Relaxed structures from a DFT study of Rh on Ir's site at the 1/2⟨110⟩ 60° dislocation in Ir (Fm-3m)

They can include metastable forms and reference structures, such as a clean host or a free molecule. Learned potentials proposed many of the starting structures, and made any amorphous part.

The defect in the dipole's cell (Ir629Rh), relaxed in PBEsol with the first 423 atoms held:
630
Lattice="41.2196 0 -0.6772 1.2199 26.5685 0.7014 0 0 8.1259" pbc="T T T"
Ir 29.19 1.041 -0.292
Ir 24.336 1.26 -0.314
Ir 35.643 3.057 -0.193
Ir 30.854 3.17 -0.224
Ir 26.027 3.374 -0.24
Ir 32.51 5.323 -0.163
Ir 27.737 5.492 -0.171
Ir 22.82 5.698 -0.175
Ir 40.429 3.069 -0.131
Ir 37.247 5.254 -0.142
Ir 34.148 7.5 -0.118
Ir 38.822 7.468 -0.115
Ir 29.502 7.641 -0.119
Ir 24.94 7.872 -0.109
Ir 20.484 8.04 -0.073
Ir 26.536 10.019 -0.053
Ir 16.011 7.983 0.024
Ir 21.998 10.23 -0.01
Ir 28.119 12.183 -0.007
Ir 23.564 12.403 0.025
Ir 17.475 10.246 0.074
Ir 19.005 12.484 0.07
Ir 25.146 14.57 0.064
Ir 15.953 14.682 0.139
Ir 20.551 14.695 0.09
Ir 22.118 16.889 0.12
Ir 12.946 10.178 0.213
Ir 14.444 12.432 0.158
Ir 11.351 14.57 0.23
Ir 23.715 19.074 0.159
Ir 25.382 21.24 0.206
Ir 11.497 7.925 0.259
Ir 9.859 12.287 0.304
Ir 27.056 23.379 0.269
Ir 28.732 25.497 0.338
Ir 23.893 25.694 0.313
Ir 8.376 9.992 0.387
Ir 5.27 12.09 0.448
Ir 6.76 14.384 0.36
Ir 2.274 7.549 0.544
Ir 6.922 7.704 0.468
Ir 3.773 9.811 0.503
Ir 2.463 0.949 0.604
Ir 3.997 3.19 0.607
Ir 0.762 5.301 0.563
Ir 5.506 5.436 0.586
Ir 7.292 1.122 0.678
Ir 8.803 3.365 0.669
Ir 10.305 5.602 0.677
Ir 12.145 1.304 0.775
Ir 17.028 1.386 0.948
Ir 13.699 3.519 0.879
Ir 21.9 1.357 1.022
Ir 18.641 3.585 1.041
Ir 26.766 1.15 1.052
Ir 33.252 3.097 1.143
Ir 28.447 3.265 1.122
Ir 23.597 3.489 1.104
Ir 15.245 5.711 1.092
Ir 38.034 3.048 1.187
Ir 34.88 5.274 1.2
Ir 39.614 5.263 1.228
Ir 30.131 5.398 1.186
Ir 25.317 5.599 1.183
Ir 20.22 5.746 1.175
Ir 36.484 7.469 1.239
Ir 41.159 7.496 1.235
Ir 31.819 7.558 1.235
Ir 27.206 7.746 1.238
Ir 18.258 8.008 1.315
Ir 22.705 7.995 1.259
Ir 28.818 9.905 1.289
Ir 24.265 10.141 1.319
Ir 19.733 10.259 1.379
Ir 25.842 12.299 1.363
Ir 21.284 12.469 1.398
Ir 22.851 14.649 1.43
Ir 6.988 25.452 1.382
Ir 13.752 7.978 1.495
Ir 15.216 10.219 1.49
Ir 16.726 12.467 1.462
Ir 13.652 14.636 1.533
Ir 18.251 14.704 1.465
Ir 24.428 16.827 1.468
Ir 15.171 16.891 1.512
Ir 19.802 16.921 1.481
Ir 12.038 19.034 1.535
Ir 26.037 19 1.513
Ir 16.707 19.131 1.51
Ir 21.382 19.122 1.511
Ir 8.789 21.141 1.481
Ir 13.537 21.285 1.504
Ir 18.272 21.353 1.531
Ir 10.291 23.387 1.456
Ir 15.081 23.522 1.514
Ir 11.82 25.629 1.454
Ir 12.154 12.372 1.579
Ir 9.054 14.484 1.645
Ir 10.546 16.768 1.584
Ir 7.398 18.868 1.626
Ir 23.007 21.306 1.554
Ir 24.653 23.467 1.613
Ir 19.867 23.557 1.579
Ir 16.652 25.742 1.564
Ir 21.483 25.749 1.647
Ir 9.222 7.81 1.74
Ir 10.664 10.097 1.656
Ir 7.565 12.187 1.735
Ir 26.309 25.604 1.682
Ir 6.079 9.893 1.807
Ir 1.602 3.119 1.934
Ir 3.131 5.362 1.928
Ir 4.603 7.618 1.871
Ir 4.875 1.031 1.997
Ir 6.399 3.274 1.99
Ir 7.892 5.521 1.958
Ir 9.719 1.218 2.072
Ir 11.224 3.461 2.081
Ir 14.583 1.353 2.225
Ir 19.468 1.397 2.347
Ir 16.165 3.555 2.34
Ir 12.782 5.647 2.277
Ir 29.19 1.041 2.416
Ir 24.336 1.26 2.395
Ir 21.138 3.581 2.435
Ir 35.643 3.057 2.515
Ir 30.854 3.17 2.485
Ir 26.027 3.374 2.469
Ir 32.51 5.323 2.546
Ir 27.737 5.492 2.538
Ir 17.706 5.741 2.507
Ir 22.82 5.698 2.534
Ir 40.429 3.069 2.577
Ir 37.247 5.254 2.567
Ir 34.148 7.5 2.59
Ir 38.822 7.468 2.594
Ir 29.502 7.641 2.589
Ir 24.94 7.872 2.6
Ir 20.484 8.04 2.636
Ir 16.011 7.983 2.732
Ir 26.536 10.019 2.656
Ir 21.998 10.23 2.698
Ir 28.119 12.183 2.702
Ir 23.564 12.403 2.733
Ir 4.559 25.355 2.693
Ir 17.475 10.246 2.783
Ir 19.005 12.484 2.778
Ir 25.146 14.57 2.772
Ir 15.953 14.682 2.848
Ir 20.551 14.695 2.799
Ir 17.486 16.921 2.847
Ir 22.118 16.889 2.828
Ir 11.166 21.22 2.848
Ir 7.888 23.301 2.78
Ir 12.688 23.464 2.837
Ir 9.407 25.544 2.772
Ir 12.946 10.178 2.922
Ir 14.444 12.432 2.867
Ir 11.351 14.57 2.938
Ir 12.857 16.839 2.896
Ir 9.711 18.96 2.923
Ir 14.371 19.093 2.871
Ir 19.045 19.142 2.863
Ir 23.715 19.074 2.867
Ir 25.382 21.24 2.915
Ir 15.905 21.333 2.87
Ir 20.639 21.343 2.898
Ir 17.475 23.554 2.904
Ir 14.233 25.7 2.857
Ir 11.497 7.925 2.968
Ir 9.859 12.287 3.013
Ir 8.244 16.68 2.993
Ir 27.056 23.379 2.977
Ir 22.258 23.529 2.953
Ir 28.732 25.497 3.046
Ir 23.893 25.694 3.022
Ir 19.07 25.762 2.969
Ir 8.376 9.992 3.096
Ir 6.76 14.384 3.069
Ir 6.922 7.704 3.177
Ir 3.773 9.811 3.212
Ir 5.27 12.09 3.156
Ir 2.463 0.949 3.312
Ir 3.997 3.19 3.316
Ir 0.762 5.301 3.272
Ir 5.506 5.436 3.295
Ir 2.274 7.549 3.253
Ir 7.292 1.122 3.386
Ir 8.803 3.365 3.377
Ir 10.305 5.602 3.386
Ir 12.145 1.304 3.484
Ir 13.699 3.519 3.587
Ir 17.028 1.386 3.657
Ir 21.9 1.357 3.731
Ir 18.641 3.585 3.749
Ir 26.766 1.15 3.761
Ir 28.447 3.265 3.831
Ir 23.597 3.489 3.813
Ir 15.245 5.711 3.801
Ir 38.034 3.048 3.895
Ir 33.252 3.097 3.852
Ir 34.88 5.274 3.908
Ir 39.614 5.263 3.937
Ir 30.131 5.398 3.894
Ir 25.317 5.599 3.892
Ir 20.22 5.746 3.883
Ir 36.484 7.469 3.947
Ir 41.159 7.496 3.944
Ir 31.819 7.558 3.943
Ir 27.206 7.746 3.947
Ir 18.258 8.008 4.023
Ir 22.705 7.995 3.968
Ir 28.818 9.905 3.998
Ir 24.265 10.141 4.028
Ir 19.733 10.259 4.088
Ir 25.842 12.299 4.071
Ir 21.284 12.469 4.106
Ir 22.851 14.649 4.139
Ir 6.988 25.452 4.091
Ir 13.752 7.978 4.203
Ir 15.216 10.219 4.199
Ir 16.726 12.467 4.17
Ir 13.652 14.636 4.241
Ir 18.251 14.704 4.174
Ir 24.428 16.827 4.177
Ir 15.171 16.891 4.221
Ir 19.802 16.921 4.19
Ir 12.038 19.034 4.244
Ir 26.037 19 4.222
Ir 16.707 19.132 4.218
Ir 21.382 19.122 4.219
Ir 8.789 21.141 4.19
Ir 13.537 21.285 4.213
Ir 18.272 21.353 4.239
Ir 10.291 23.387 4.164
Ir 15.081 23.522 4.222
Ir 11.82 25.629 4.163
Ir 12.154 12.372 4.288
Ir 10.546 16.768 4.292
Ir 7.398 18.868 4.335
Ir 23.007 21.306 4.263
Ir 24.653 23.467 4.322
Ir 19.867 23.557 4.287
Ir 16.652 25.742 4.273
Ir 9.222 7.81 4.449
Ir 10.664 10.097 4.365
Ir 7.565 12.187 4.444
Ir 9.054 14.484 4.353
Ir 26.309 25.604 4.39
Ir 21.483 25.749 4.355
Ir 6.079 9.893 4.516
Ir 1.602 3.119 4.642
Ir 3.131 5.362 4.637
Ir 4.603 7.618 4.579
Ir 4.875 1.031 4.705
Ir 6.399 3.274 4.699
Ir 7.892 5.521 4.667
Ir 9.719 1.218 4.78
Ir 11.224 3.461 4.79
Ir 14.583 1.353 4.933
Ir 16.165 3.555 5.048
Ir 12.782 5.647 4.985
Ir 29.19 1.041 5.125
Ir 24.336 1.26 5.103
Ir 19.468 1.397 5.056
Ir 21.138 3.581 5.144
Ir 35.643 3.057 5.224
Ir 30.854 3.17 5.194
Ir 26.027 3.374 5.178
Ir 27.737 5.492 5.246
Ir 17.706 5.741 5.216
Ir 22.82 5.698 5.243
Ir 40.429 3.069 5.286
Ir 32.51 5.323 5.254
Ir 37.247 5.254 5.275
Ir 34.148 7.5 5.299
Ir 38.822 7.468 5.302
Ir 29.502 7.641 5.298
Ir 24.94 7.872 5.308
Ir 20.484 8.04 5.344
Ir 16.011 7.983 5.441
Ir 26.536 10.019 5.365
Ir 21.998 10.23 5.407
Ir 28.119 12.183 5.411
Ir 23.564 12.403 5.442
Ir 4.559 25.355 5.402
Ir 17.475 10.246 5.492
Ir 19.005 12.484 5.487
Ir 25.146 14.57 5.481
Ir 20.551 14.695 5.508
Ir 22.118 16.889 5.537
Ir 7.888 23.301 5.489
Ir 12.688 23.464 5.546
Ir 9.407 25.544 5.481
Ir 12.946 10.178 5.63
Ir 14.444 12.432 5.576
Ir 11.351 14.57 5.647
Ir 15.953 14.682 5.556
Ir 12.857 16.839 5.605
Ir 17.486 16.921 5.556
Ir 9.711 18.96 5.631
Ir 14.371 19.093 5.58
Ir 19.045 19.142 5.572
Ir 23.715 19.074 5.576
Ir 11.166 21.22 5.557
Ir 25.382 21.24 5.623
Ir 15.905 21.333 5.579
Ir 20.639 21.343 5.607
Ir 17.475 23.554 5.613
Ir 14.233 25.7 5.565
Ir 11.497 7.925 5.676
Ir 9.859 12.287 5.722
Ir 8.244 16.68 5.702
Ir 27.056 23.379 5.686
Ir 22.258 23.529 5.662
Ir 23.893 25.694 5.73
Ir 19.07 25.762 5.678
Ir 8.376 9.992 5.804
Ir 6.76 14.384 5.778
Ir 28.732 25.497 5.755
Ir 6.922 7.704 5.885
Ir 3.773 9.811 5.921
Ir 5.27 12.09 5.865
Ir 2.463 0.949 6.021
Ir 3.997 3.19 6.024
Ir 0.762 5.301 5.981
Ir 5.506 5.436 6.003
Ir 2.274 7.549 5.961
Ir 7.292 1.122 6.095
Ir 8.803 3.365 6.086
Ir 10.305 5.602 6.094
Ir 12.145 1.304 6.192
Ir 13.699 3.519 6.296
Ir 17.028 1.386 6.366
Ir 21.9 1.357 6.439
Ir 26.766 1.15 6.47
Ir 28.447 3.265 6.539
Ir 23.597 3.489 6.521
Ir 18.641 3.585 6.458
Ir 15.245 5.711 6.509
Ir 38.034 3.048 6.604
Ir 33.252 3.097 6.561
Ir 34.88 5.274 6.617
Ir 39.614 5.263 6.645
Ir 30.131 5.398 6.603
Ir 25.317 5.599 6.6
Ir 20.22 5.746 6.592
Ir 36.484 7.469 6.656
Ir 41.159 7.496 6.652
Ir 31.819 7.558 6.652
Ir 27.206 7.746 6.655
Ir 18.258 8.008 6.732
Ir 22.705 7.995 6.677
Ir 28.818 9.905 6.707
Ir 24.265 10.141 6.737
Ir 19.733 10.259 6.796
Ir 25.842 12.299 6.78
Ir 21.284 12.469 6.815
Ir 22.851 14.649 6.848
Ir 6.988 25.452 6.799
Ir 13.752 7.978 6.912
Ir 15.216 10.219 6.908
Ir 16.726 12.467 6.879
Ir 18.251 14.704 6.882
Ir 24.428 16.827 6.886
Ir 15.171 16.891 6.929
Ir 19.802 16.921 6.899
Ir 26.037 19 6.931
Ir 16.707 19.132 6.927
Ir 21.382 19.122 6.928
Ir 8.789 21.141 6.899
Ir 13.537 21.285 6.922
Ir 18.272 21.353 6.948
Ir 10.291 23.387 6.873
Ir 15.081 23.522 6.931
Ir 11.82 25.629 6.871
Ir 12.154 12.372 6.997
Ir 13.652 14.636 6.95
Ir 10.546 16.768 7.001
Ir 7.398 18.868 7.043
Ir 12.038 19.034 6.952
Ir 23.007 21.306 6.971
Ir 24.653 23.467 7.03
Ir 19.867 23.557 6.996
Ir 16.652 25.742 6.982
Ir 10.664 10.097 7.074
Ir 9.054 14.484 7.062
Ir 26.309 25.604 7.099
Ir 21.483 25.749 7.064
Ir 9.222 7.81 7.158
Ir 6.079 9.893 7.224
Ir 7.565 12.187 7.153
Ir 3.131 5.362 7.346
Ir 4.603 7.618 7.288
Ir 4.875 1.031 7.414
Ir 1.602 3.119 7.351
Ir 6.399 3.274 7.407
Ir 7.892 5.521 7.376
Ir 9.719 1.218 7.489
Ir 11.224 3.461 7.498
Ir 14.583 1.353 7.642
Ir 12.782 5.647 7.694
Ir 19.468 1.397 7.765
Ir 16.165 3.555 7.757
Ir 21.138 3.581 7.852
Ir 17.706 5.741 7.925
Ir 4.559 25.355 8.11
Ir 7.888 23.301 8.198
Ir 9.407 25.544 8.19
Ir 12.857 16.839 8.313
Ir 17.486 16.921 8.265
Ir 9.711 18.96 8.34
Ir 14.371 19.093 8.289
Ir 19.045 19.142 8.28
Ir 11.166 21.22 8.266
Ir 15.905 21.333 8.287
Ir 20.639 21.343 8.316
Ir 12.688 23.464 8.254
Ir 17.475 23.554 8.321
Ir 14.233 25.7 8.274
Ir 8.244 16.68 8.411
Ir 22.258 23.529 8.371
Ir 19.07 25.762 8.387
Ir 34.02 0.873 -0.261
Ir 38.848 0.855 -0.192
Ir 35.734 9.693 -0.085
Ir 40.366 9.702 -0.111
Ir 31.114 9.809 -0.073
Ir 37.292 11.902 -0.064
Ir 38.824 14.132 -0.054
Ir 40.335 16.382 -0.075
Ir 41.801 18.63 -0.055
Ir 32.693 11.985 -0.033
Ir 34.267 14.158 0.002
Ir 29.71 14.352 0.036
Ir 35.824 16.346 0.026
Ir 31.29 16.512 0.081
Ir 26.728 16.74 0.107
Rh 37.311 18.58 0.091
Ir 32.869 18.653 0.139
Ir 28.342 18.903 0.157
Ir 35.226 20.869 0.217
Ir 30.177 21.049 0.21
Ir 40.226 20.877 0.266
Ir 36.831 23.013 0.337
Ir 31.899 23.159 0.285
Ir 3.663 16.477 0.445
Ir 38.461 25.214 0.426
Ir 33.595 25.28 0.364
Ir 2.171 14.211 0.516
Ir 41.776 23.07 0.461
Ir 0.67 11.952 0.552
Ir 36.431 0.846 1.119
Ir 31.609 0.942 1.074
Ir 33.42 9.738 1.276
Ir 38.051 9.682 1.259
Ir 34.991 11.924 1.308
Ir 39.591 11.913 1.265
Ir 30.401 12.074 1.334
Ir 36.546 14.122 1.334
Ir 41.104 14.16 1.254
Ir 38.08 16.351 1.336
Ir 3.973 20.985 1.346
Ir 2.13 25.276 1.272
Ir 31.987 14.24 1.374
Ir 27.432 14.467 1.405
Ir 33.559 16.406 1.413
Ir 39.541 18.614 1.392
Ir 5.482 23.21 1.39
Ir 29.016 16.633 1.451
Ir 35.094 18.574 1.474
Ir 30.621 18.786 1.506
Ir 32.637 20.94 1.567
Ir 37.768 20.861 1.587
Ir 27.77 21.152 1.564
Ir 29.471 23.274 1.63
Ir 5.95 16.578 1.71
Ir 39.316 23.042 1.738
Ir 34.342 23.051 1.657
Ir 36.027 25.219 1.744
Ir 31.159 25.386 1.703
Ir 4.466 14.287 1.794
Ir 40.907 25.24 1.843
Ir 0.049 0.886 1.904
Ir 1.461 9.747 1.895
Ir 2.971 12.011 1.86
Ir 1.384 16.411 1.885
Ir 2.838 18.653 1.851
Ir 34.019 0.874 2.447
Ir 1.477 20.936 2.418
Ir 38.848 0.855 2.517
Ir 35.734 9.694 2.623
Ir 40.367 9.702 2.598
Ir 31.114 9.81 2.636
Ir 37.292 11.9 2.644
Ir 40.339 16.379 2.633
Ir 41.8 18.628 2.649
Ir 32.693 11.984 2.676
Ir 38.824 14.133 2.653
Ir 34.266 14.157 2.711
Ir 29.71 14.351 2.745
Ir 35.825 16.355 2.732
Ir 3.047 23.114 2.667
Ir 31.29 16.511 2.789
Ir 26.728 16.741 2.816
Ir 32.868 18.65 2.844
Ir 37.308 18.586 2.81
Ir 6.395 21.055 2.808
Ir 28.343 18.903 2.866
Ir 35.22 20.873 2.925
Ir 30.176 21.048 2.919
Ir 40.235 20.882 2.975
Ir 36.831 23.016 3.046
Ir 31.898 23.159 2.993
Ir 5.105 18.755 3.078
Ir 38.462 25.214 3.134
Ir 33.595 25.281 3.073
Ir 2.171 14.212 3.224
Ir 3.663 16.478 3.153
Ir 41.778 23.073 3.17
Ir 0.671 11.952 3.261
Ir 36.431 0.846 3.828
Ir 31.609 0.942 3.783
Ir 33.42 9.737 3.984
Ir 38.051 9.682 3.968
Ir 34.992 11.925 4.016
Ir 39.59 11.917 3.973
Ir 30.401 12.073 4.043
Ir 36.546 14.123 4.042
Ir 41.104 14.161 3.962
Ir 38.083 16.354 4.045
Ir 2.131 25.277 3.98
Ir 31.987 14.24 4.083
Ir 27.432 14.467 4.114
Ir 33.559 16.403 4.121
Ir 39.55 18.619 4.103
Ir 3.972 20.984 4.055
Ir 5.482 23.21 4.099
Ir 29.016 16.633 4.16
Ir 35.086 18.574 4.186
Ir 30.626 18.786 4.215
Ir 32.637 20.939 4.274
Ir 37.77 20.861 4.299
Ir 27.77 21.152 4.273
Ir 29.471 23.274 4.339
Ir 5.949 16.578 4.419
Ir 39.317 23.042 4.446
Ir 34.341 23.05 4.366
Ir 31.159 25.386 4.411
Ir 4.466 14.287 4.502
Ir 36.027 25.218 4.453
Ir 0.049 0.886 4.613
Ir 1.461 9.748 4.604
Ir 2.971 12.011 4.569
Ir 1.384 16.411 4.594
Ir 2.835 18.654 4.56
Ir 40.908 25.241 4.552
Ir 1.475 20.936 5.126
Ir 34.02 0.874 5.156
Ir 38.849 0.855 5.226
Ir 35.734 9.694 5.332
Ir 40.367 9.702 5.306
Ir 31.114 9.81 5.345
Ir 40.34 16.38 5.343
Ir 37.292 11.901 5.353
Ir 32.693 11.983 5.384
Ir 38.824 14.132 5.363
Ir 34.266 14.157 5.42
Ir 35.824 16.355 5.448
Ir 41.801 18.63 5.365
Ir 3.045 23.114 5.376
Ir 29.71 14.352 5.453
Ir 31.29 16.511 5.498
Ir 26.728 16.741 5.525
Ir 37.311 18.576 5.499
Ir 6.395 21.055 5.517
Ir 32.869 18.651 5.562
Ir 28.342 18.903 5.574
Ir 35.225 20.873 5.636
Ir 30.177 21.049 5.628
Ir 40.232 20.881 5.685
Ir 31.898 23.159 5.702
Ir 5.104 18.755 5.787
Ir 36.834 23.017 5.754
Ir 38.462 25.215 5.843
Ir 33.595 25.281 5.781
Ir 2.171 14.212 5.933
Ir 3.663 16.477 5.862
Ir 41.777 23.072 5.879
Ir 0.67 11.952 5.97
Ir 36.431 0.846 6.536
Ir 31.608 0.942 6.492
Ir 33.42 9.738 6.693
Ir 38.051 9.683 6.676
Ir 34.992 11.924 6.725
Ir 39.59 11.913 6.682
Ir 36.546 14.123 6.75
Ir 41.103 14.161 6.671
Ir 2.131 25.277 6.689
Ir 30.401 12.074 6.751
Ir 31.987 14.24 6.792
Ir 27.432 14.467 6.822
Ir 33.559 16.405 6.83
Ir 38.083 16.35 6.752
Ir 39.543 18.619 6.815
Ir 3.973 20.985 6.764
Ir 5.482 23.21 6.808
Ir 29.016 16.633 6.868
Ir 35.097 18.573 6.896
Ir 30.621 18.785 6.923
Ir 32.639 20.941 6.983
Ir 37.76 20.86 7.009
Ir 27.77 21.152 6.981
Ir 29.471 23.274 7.048
Ir 5.95 16.578 7.128
Ir 34.343 23.051 7.075
Ir 31.159 25.386 7.12
Ir 4.465 14.287 7.211
Ir 39.314 23.04 7.154
Ir 36.027 25.219 7.161
Ir 0.049 0.886 7.322
Ir 1.461 9.747 7.312
Ir 2.971 12.011 7.277
Ir 1.385 16.411 7.303
Ir 2.838 18.654 7.269
Ir 40.906 25.24 7.261
Ir 1.474 20.936 7.834
Ir 3.045 23.113 8.084
Ir 6.395 21.055 8.225
Ir 5.105 18.755 8.496
